Relaxed structures: amorphous Si60Al23Y17 oxide

A learned potential made each cell by melting and quenching, and DFT then relaxed it at 0 K.

A cell of the glass, with its volume free (Al8O63Si21Y6), relaxed in r2SCAN+rVV10:
98
Lattice="10.8907 0 0 0 10.8907 0 0 0 10.8907" pbc="T T T"
O 9.039 0.268 0.108
Al 4.224 2.268 0.223
Al 7.563 10.087 0.473
Al 1.242 8.68 0.626
O 0.642 10.304 0.599
O 6.141 0.155 0.749
O 6.636 6.383 0.882
O 2.926 8.606 0.982
Si 10.387 0.365 1.112
O 0.014 1.886 1.151
Si 9.747 5.232 1.318
O 10.05 6.829 1.508
O 0.165 4.416 1.717
O 4.687 1.998 1.898
O 7.94 9.306 1.97
Si 5.425 0.602 2.164
Si 0.564 2.94 2.283
O 8.521 4.981 2.325
Si 7.078 5.699 2.293
O 0.92 8.393 2.417
O 4.367 10.288 2.387
O 2.149 2.93 2.565
O 6.111 4.43 2.613
O 9.939 10.807 2.651
Si 10.617 7.445 2.908
Si 8.805 9.698 3.234
O 6.587 0.601 3.278
Y 2.74 9.316 3.378
O 7.093 6.704 3.6
O 10.707 2.627 3.656
O 0.296 6.287 3.849
O 9.586 8.357 3.759
Al 2.775 3.39 4.092
Si 5.797 3.897 4.088
O 4.266 4.27 4.423
O 1.542 0.067 4.602
O 8.362 10.473 4.583
Si 7.092 1.073 4.746
O 5.951 2.425 4.745
Y 10.326 0.94 4.78
O 8.377 2.035 5.026
O 1.768 4.426 5.039
Si 0.508 5.328 5.111
Si 6.918 6.412 5.213
O 3.14 2.141 5.298
O 6.629 4.781 5.257
O 3.942 10.455 5.31
O 2.546 8.166 5.352
Si 2.752 0.605 5.543
O 9.978 4.816 5.68
O 5.761 7.323 5.787
O 6.523 0.358 6.152
O 8.177 6.671 6.306
O 0.751 6.424 6.45
O 0.118 2.16 6.58
Y 4.754 8.962 6.633
Y 4.698 3.472 6.657
Si 1.865 7.676 6.71
Y 8.817 3.042 6.891
Al 9.83 6.039 6.999
O 2.317 0.682 7.209
O 8.884 0.648 7.418
Si 7.428 10.821 7.448
O 0.971 8.76 7.526
O 7.197 9.211 7.508
O 3.197 7.328 7.644
Si 1.163 1.848 7.749
O 6.752 2.998 7.693
Al 7.926 7.672 7.825
O 4.652 5.148 7.91
O 4.653 1.723 8.01
O 9.698 7.481 8.061
O 2.176 3.097 8.159
O 9.559 4.778 8.177
O 4.174 9.789 8.543
Al 3.553 0.506 8.617
Si 3.827 6.221 8.728
Si 6.082 2.043 8.828
Si 10.769 8.57 8.762
O 6.818 0.551 8.858
O 0.534 1.096 8.996
O 9.798 9.796 9.016
Al 9.7 0.692 9.142
O 7.246 6.713 9.078
O 9.223 2.513 9.221
O 2.484 5.553 9.335
Si 2.084 3.995 9.586
Si 9.833 3.979 9.571
O 0.51 3.96 9.889
O 4.762 7.041 9.855
O 0.632 7.973 10.042
O 5.722 2.648 10.239
O 3.59 0.752 10.345
Si 6.372 7.139 10.339
O 6.614 8.748 10.583
O 3.01 3.422 10.718
O 9.168 4.84 10.757
Y 4.438 9.619 10.839

A cell of the glass, with its volume free (Al8O63Si21Y6), relaxed in r2SCAN+rVV10:
98
Lattice="10.9342 0 0 0 10.9342 0 0 0 10.9342" pbc="T T T"
Y 0.637 1.581 0.225
O 7.139 4.393 0.153
O 0.725 9.636 0.189
Si 10.115 6.45 0.438
Y 8.096 0.959 0.504
O 3.188 8.719 0.64
O 8.39 9.678 0.615
Si 7.697 8.246 0.769
O 2.362 0.48 0.935
O 4.257 2.452 0.868
Si 2.119 9.859 1.156
O 0.476 6.043 1.276
O 8.913 7.223 1.275
O 9.978 0.735 1.351
O 0.335 3.106 1.816
Si 6.952 4.238 1.755
Al 1.201 4.64 2.007
O 6.66 0.312 2.1
O 7.196 2.662 2.085
O 5.383 4.556 2.082
O 6.685 8.256 2.064
Si 4.206 3.453 2.162
Y 10.169 9.666 2.31
O 2.839 4.232 2.351
O 1.557 9.577 2.641
O 7.87 5.161 2.652
Al 6.761 9.786 3.011
Al 6.339 1.612 3.278
O 4.595 2.454 3.497
Al 0.127 2.931 3.63
Y 7.931 6.998 3.618
O 10.09 7.244 3.633
O 0.437 4.77 3.667
O 8.337 9.447 3.726
O 10.597 10.921 3.933
O 1.651 2.16 4.076
O 5.47 10.306 4.11
O 1.705 6.974 4.22
Si 0.252 6.274 4.275
Y 1.675 10.916 4.53
O 7.427 1.47 4.696
O 9.724 2.683 4.701
O 3.586 8.638 4.693
Al 3.192 2.619 4.85
O 6.294 8.067 5.045
Si 5.053 9.148 5.148
Si 2.449 7.733 5.429
Si 8.334 2.576 5.513
Y 9.229 10.68 5.538
O 3.137 4.137 5.636
O 10.778 6.093 5.848
O 3.244 1.239 5.918
O 7.532 3.872 5.852
O 8.049 6.395 5.978
O 1.453 8.823 6.13
O 0.328 0.099 6.419
O 5.278 5.421 6.411
O 9.262 8.41 6.373
O 3.017 6.7 6.486
Al 7.419 8.254 6.457
Si 3.724 5.233 6.648
Si 9.554 6.819 6.583
O 4.891 9.55 6.711
O 7.356 10.062 6.733
Al 6.911 5.179 6.803
O 8.74 1.746 6.973
Si 1.118 9.967 7.324
Al 3.59 0.892 7.63
Si 6.002 10.448 7.558
O 5.379 0.956 7.656
O 6.689 7.528 7.839
O 2.484 10.49 7.922
O 9.622 6.322 8.096
O 3.329 4.864 8.196
O 9.823 3.681 8.303
Si 9.072 2.257 8.522
O 7.148 4.819 8.474
O 0.057 9.446 8.459
Si 10.211 5.095 8.958
O 0.881 5.246 9.046
O 6.203 9.8 9.061
O 3.313 1.607 9.228
Si 6.118 8.163 9.18
O 7.657 2.432 9.426
O 1.975 8.099 9.358
Si 2.409 5.03 9.495
O 4.591 7.786 9.474
O 9.906 1.352 9.555
O 5.176 3.429 9.626
Si 6.736 3.831 9.629
Si 0.544 8.696 9.79
Si 3.864 2.7 10.233
O 10.44 7.589 10.266
Si 3.233 7.706 10.297
O 2.479 3.649 10.379
O 7.006 7.632 10.416
O 9.634 5.18 10.479
O 2.963 6.125 10.571

A cell of the glass, with its volume free (Al8O63Si21Y6), relaxed in r2SCAN+rVV10:
98
Lattice="10.9062 0 0 0 10.9062 0 0 0 10.9062" pbc="T T T"
Si 2.597 0.076 0.054
O 0.989 7.869 0.248
Si 1.041 6.282 0.533
O 1.829 1.985 0.562
O 4.161 3.796 0.633
O 9.244 9.954 0.721
O 8.387 5.018 1.003
Si 7.417 6.336 1.051
Si 6.27 1.884 1.205
O 7.647 0.968 1.265
O 2.372 5.76 1.269
O 5.928 5.771 1.268
O 5.122 9.073 1.424
O 10.435 3.303 1.506
O 10.699 5.934 1.509
Y 0.341 9.688 1.554
O 2.579 10.513 1.628
Si 5.175 4.406 1.706
Si 0.925 2.476 1.828
Si 9.713 4.697 1.849
Y 7.405 9.581 1.921
O 5.175 0.974 2.005
O 6.328 3.29 2.041
O 7.844 7.341 2.289
Al 3.769 9.591 2.538
O 1.872 3.511 2.645
O 0.431 1.188 2.703
Si 2.628 4.941 2.669
O 4.208 4.789 2.967
O 3 8.132 2.976
O 0.389 8.063 3.199
O 9.365 4.935 3.46
O 8.896 9.522 3.603
Al 5.257 0.755 3.746
O 1.93 5.866 3.797
Si 1.813 7.484 3.791
O 6.804 10.809 3.818
Y 9.303 7.367 3.95
O 4.087 10.387 4.052
Al 10.775 1.541 4.388
O 9.093 1.144 4.498
Si 8.252 10.717 4.556
O 0.017 3.238 4.783
O 5.08 2.026 4.862
Si 10.019 4.52 4.958
O 10.643 6.003 5.33
O 1.861 7.916 5.384
O 0.781 0.517 5.45
O 5.193 8.16 5.636
O 7.767 7.552 5.903
O 8.818 4.383 6.029
O 10.089 8.478 6.034
O 5.954 5.557 6.105
Y 3.543 9.437 6.065
O 8.034 10.164 6.083
Si 4.498 1.991 6.34
Si 6.196 7.116 6.261
Al 0.464 7.312 6.258
O 3.107 2.839 6.403
Si 8.639 8.783 6.678
Si 0.758 0.391 7.048
O 4.429 0.466 6.979
O 5.506 2.731 7.416
O 1.709 10.031 7.424
O 1.256 4.444 7.501
Al 5.759 4.5 7.517
Si 8.712 4.122 7.644
O 10.182 0.145 7.714
Si 2.139 3.081 7.687
O 1.178 1.782 7.77
O 9.048 2.541 7.765
O 0.66 6.964 7.953
O 6.073 7.436 7.999
O 3.443 7.93 7.997
O 7.316 4.534 8.263
O 8.503 8.631 8.252
O 9.812 5.029 8.433
O 4.501 5.376 8.376
Si 0.454 5.421 8.504
Si 9.368 1.23 8.625
Si 4.54 6.93 8.627
Y 5.736 0.904 8.917
O 2.933 3.26 9.038
O 7.969 0.498 9.188
Y 1.656 8.708 9.154
Al 7.184 8.194 9.252
O 6.08 9.513 9.895
O 0.965 5.463 10.033
O 9.981 1.529 10.098
O 4.685 7.318 10.215
O 3.722 1.016 10.252
O 3.417 9.532 10.349
O 1.144 10.483 10.435
O 6.054 2.133 10.548
Al 3.25 2.713 10.604
O 7.523 7.295 10.667
Si 4.822 8.843 10.743
Al 8.764 0.571 10.882

A cell of the glass, with its volume free (Al8O63Si21Y6), relaxed in r2SCAN+rVV10:
98
Lattice="11.1561 0 0 0 11.1561 0 0 0 11.1561" pbc="T T T"
Y 8.015 7.873 0.13
O 10.49 7.564 0.282
Al 4.112 11.07 0.282
Si 7.779 0.345 0.438
O 0.357 1.035 0.398
O 2.952 1.131 0.666
O 6.029 7.36 0.729
Si 10.572 10.96 0.848
Si 7.323 4.503 0.912
O 8.429 5.668 1.053
O 9.156 0.484 1.406
O 10.96 4.547 1.355
O 5.919 4.899 1.586
O 6.784 0.831 1.69
O 4.625 10.322 1.744
O 8.109 3.413 1.875
Al 10.759 8.177 1.899
O 11.143 9.893 1.866
Si 5.718 6.493 2.031
O 8.977 8.116 2.231
Al 9.499 4.623 2.304
Si 5.832 10.896 2.557
O 4.304 6.564 2.781
O 0.541 7.382 3.143
O 6.804 6.879 3.234
Y 8.168 1.813 3.306
O 6.788 9.853 3.272
Si 8.391 7.139 3.399
O 5.358 0.88 3.645
O 9.913 3.234 3.597
O 9.2 5.78 3.594
O 2.676 1.088 4.341
O 8.794 0.021 4.52
Al 4.238 6.596 4.491
Si 0.91 6.703 4.545
O 0.413 5.16 4.635
O 8.668 8.147 4.698
Al 7.782 9.696 4.675
Si 4.214 0.882 4.796
Si 10.789 3.792 4.866
O 0.226 0.161 5.027
O 2.504 6.663 4.978
O 0.806 2.73 5.201
Si 1.39 1.254 5.312
O 4.531 8.132 5.333
O 5.173 5.51 5.516
O 4.271 10.657 5.612
O 4.693 2.148 5.669
Si 9.925 11.152 5.73
O 7.394 2.474 5.788
O 0.3 7.54 5.833
O 9.738 3.844 6.121
Si 5.174 9.396 6.116
O 6.733 9.737 6.054
Al 9.797 8.042 6.174
O 9.687 9.759 6.442
O 9.609 1.295 6.646
Si 5.95 2.308 6.657
Si 8.787 2.692 6.738
O 1.871 1.009 6.844
Y 2.895 7.75 6.978
Si 5.294 5.316 7.105
O 8.777 7.037 7.077
O 5.59 3.706 7.456
O 4.758 9.04 7.64
O 3.829 5.787 7.713
O 6.016 1.165 7.787
O 6.501 6.055 7.913
O 2.411 9.923 8.149
Si 1.586 0.212 8.196
O 8.264 3.026 8.191
Si 7.816 6.95 8.338
O 0.068 10.852 8.442
O 10.777 8.211 8.83
O 7.301 8.328 9.05
Y 6.066 10.186 9.086
O 2.642 7.568 9.224
O 2.025 1.177 9.408
Si 11.031 9.633 9.534
Y 5.637 2.591 9.623
O 8.788 6.368 9.565
Si 2.642 9.121 9.623
Y 2.849 5.322 9.686
Al 8.589 2.92 9.879
Al 10.495 6.802 9.897
O 0.509 5.45 10.023
O 4.196 3.946 10.112
O 10.162 3.295 10.298
O 3.947 9.677 10.333
O 5.308 0.651 10.421
O 7.927 1.376 10.372
O 1.291 9.563 10.401
O 7.238 3.876 10.578
O 9.988 10.214 10.635
O 1.548 3.295 10.896
Si 1.737 1.656 10.96
Si 0.135 4.148 11.01
O 7.323 10.053 11.114

A cell of the glass, with its volume free (Al8O63Si21Y6), relaxed in r2SCAN+rVV10:
98
Lattice="10.9454 0 0 0 10.9454 0 0 0 10.9454" pbc="T T T"
O 7.424 3.82 0.107
Si 6.058 2.66 0.241
O 3.726 6.196 0.47
Al 1.611 0.191 0.599
Si 5.127 6.985 0.62
O 9.588 10.223 1.012
Si 2.244 6.055 1.101
Y 6.096 10.345 1.23
O 6.195 6.06 1.464
O 4.987 8.234 1.669
O 1.785 1.451 1.751
O 5.882 3.04 1.809
Al 6.854 4.49 1.793
O 1.892 4.688 1.786
O 1.087 9.948 1.861
O 2.121 7.245 2.243
Si 10.493 9.659 2.234
O 10.416 8.026 2.39
O 7.468 9.18 2.651
O 4.567 10.879 2.878
O 7.561 0.888 3.082
Si 0.701 7.311 3.169
Si 1.597 1.705 3.311
Y 6.819 7.216 3.326
O 7.44 4.78 3.379
Al 1.286 4.543 3.451
Y 3.402 8.936 3.458
O 9.704 10.222 3.549
O 0.164 5.886 3.624
Si 8.086 10.4 3.599
O 0.672 2.959 3.653
O 3.117 1.96 3.904
O 1.036 0.406 4.168
Si 4.216 0.833 4.21
O 1.375 8.208 4.321
Y 7.366 2.729 4.404
O 5.335 8.453 4.485
O 2.46 5.015 4.67
O 5.365 1.592 5.109
O 7.421 10.131 5.059
O 3.594 10.565 5.136
O 7.295 7.61 5.573
Si 0.652 0.207 5.731
Si 6.368 9.037 5.657
O 8.975 2.66 5.769
O 10.035 0.326 6.069
Si 2.523 4.534 6.2
Y 0.875 7.502 6.395
O 9.754 7.482 6.389
O 3.207 8.271 6.434
O 1.139 9.732 6.377
O 6.484 3.401 6.548
O 3.736 3.558 6.518
O 1.646 1.183 6.575
O 8.155 5.37 6.602
Al 2.888 10.006 6.633
Al 5.012 2.455 6.67
Si 8.314 6.98 6.708
Si 9.213 1.496 6.835
O 1.11 3.97 6.765
O 2.693 5.943 7.079
O 5.905 9.536 7.083
O 7.882 0.989 7.529
Si 7.384 4.295 7.529
O 5.234 6.843 7.46
Si 3.672 7.171 7.515
Al 1.242 2.486 7.643
O 10.438 1.845 8.099
O 4.834 1.63 8.249
O 7.682 7.385 8.183
O 3.252 10.394 8.23
O 8.387 3.505 8.52
O 6.5 5.066 8.673
Si 6.293 6.67 8.679
O 0.554 7.427 8.662
Y 6.637 10.758 8.785
O 2.4 2.733 8.922
O 3.317 7.628 9.004
Si 3.771 2.128 9.443
O 9.278 10.764 9.47
Si 10.2 1.17 9.64
Al 1.826 7.926 9.774
Si 3.525 10.252 9.769
Al 10.503 6.68 9.965
Si 8.817 3.793 10.055
O 5.824 7.167 10.124
O 0.632 0.709 10.224
O 9.632 5.174 10.181
O 4.989 9.868 10.221
O 3.324 0.832 10.439
O 4.729 3.105 10.362
O 9.673 8.109 10.433
O 9.554 2.413 10.489
O 2.275 9.497 10.554
O 7.425 9.517 10.578
Si 9.022 9.549 10.594
O 6.523 1.193 10.803
O 1.195 6.625 10.894

A cell of the glass, with its volume free (Al8O63Si21Y6), relaxed in r2SCAN+rVV10:
98
Lattice="11.0065 0 0 0 11.0065 0 0 0 11.0065" pbc="T T T"
O 0.097 3.956 0.068
Al 6.103 5.524 0.108
O 1.899 9.334 0.05
O 7.04 6.945 0.303
Si 8.619 7.14 0.438
O 2.541 4.044 0.639
Al 5.44 10.528 0.668
O 6.305 1.169 0.774
Si 4.076 3.655 0.966
O 4.947 4.957 1.293
O 9.397 3.359 1.67
Si 0.088 3.526 1.684
Al 2.439 9.691 1.65
O 0.678 2.063 1.809
O 4.314 9.496 1.762
O 4.45 2.564 2.125
O 8.87 7.351 2.053
Si 5.918 1.852 2.193
O 2.345 0.221 2.451
O 0.571 4.662 2.66
O 1.663 8.516 2.708
O 6.482 8.621 2.706
O 7.031 2.859 2.755
Si 1.107 1.059 3.023
Y 1.93 6.348 2.999
O 5.831 0.508 3.068
Si 8.58 3.138 3.142
Si 7.805 7.841 3.15
Si 4.902 8.733 3.123
O 10.878 0.105 3.444
O 4.239 7.292 3.413
O 8.633 4.658 3.659
O 3.15 4.544 3.916
O 7.248 6.661 4.136
O 8.718 8.819 4.075
O 9.244 2.186 4.194
Y 0.147 9.11 4.243
O 1.402 2.042 4.326
O 4.823 9.697 4.455
Si 5.694 0.082 4.627
O 0.539 6.895 4.559
Y 4.737 5.66 4.805
Al 2.161 3.5 4.899
Si 8.158 5.511 4.903
O 7.175 10.733 5.183
O 5.165 1.347 5.433
Si 8.208 9.545 5.49
O 1.1 10.561 5.633
Y 10.393 1.115 5.708
O 6.901 4.836 5.735
Al 0.075 5.902 5.913
O 9.341 5.866 5.891
O 3.001 6.259 5.852
O 0.895 4.279 6.043
O 9.625 10.018 6.005
O 7.357 8.39 6.26
O 3.095 3.049 6.462
O 2.563 8.693 6.545
Al 4.172 1.648 6.8
Si 2.121 10.211 6.789
Si 2.317 7.165 6.937
O 3.331 0.177 6.996
O 5.096 5.601 7.243
O 0.76 6.852 7.3
Si 6.67 5.043 7.371
O 0.895 1.844 7.543
Al 1.647 3.459 7.478
O 9.26 1.339 7.63
Si 7.056 7.935 7.777
O 7.477 6.356 7.931
O 6.873 3.703 8.117
O 5.474 7.989 8.161
O 1.33 10.274 8.284
O 4.863 1.703 8.447
O 3.053 7.029 8.431
Si 4.638 6.626 8.498
O 7.874 8.974 8.659
Si 1.148 0.83 8.81
O 1.726 4.286 8.989
Si 9.444 1.271 9.196
O 2.375 1.536 9.573
O 10.884 0.805 9.783
Si 3.955 1.456 9.791
Y 6.748 2.401 9.767
O 5.003 5.848 9.807
Y 1.112 8.073 9.758
O 8.379 0.197 9.888
O 9.004 2.677 9.909
Si 8.014 9.623 10.136
O 4.286 0.097 10.529
Si 1.504 4.697 10.531
O 4.504 2.828 10.582
O 1.446 6.271 10.832
O 9.158 8.586 10.778
O 9.419 5.88 10.863
Al 9.056 4.139 10.952
O 7.245 4.179 10.958
O 6.693 9.593 10.999
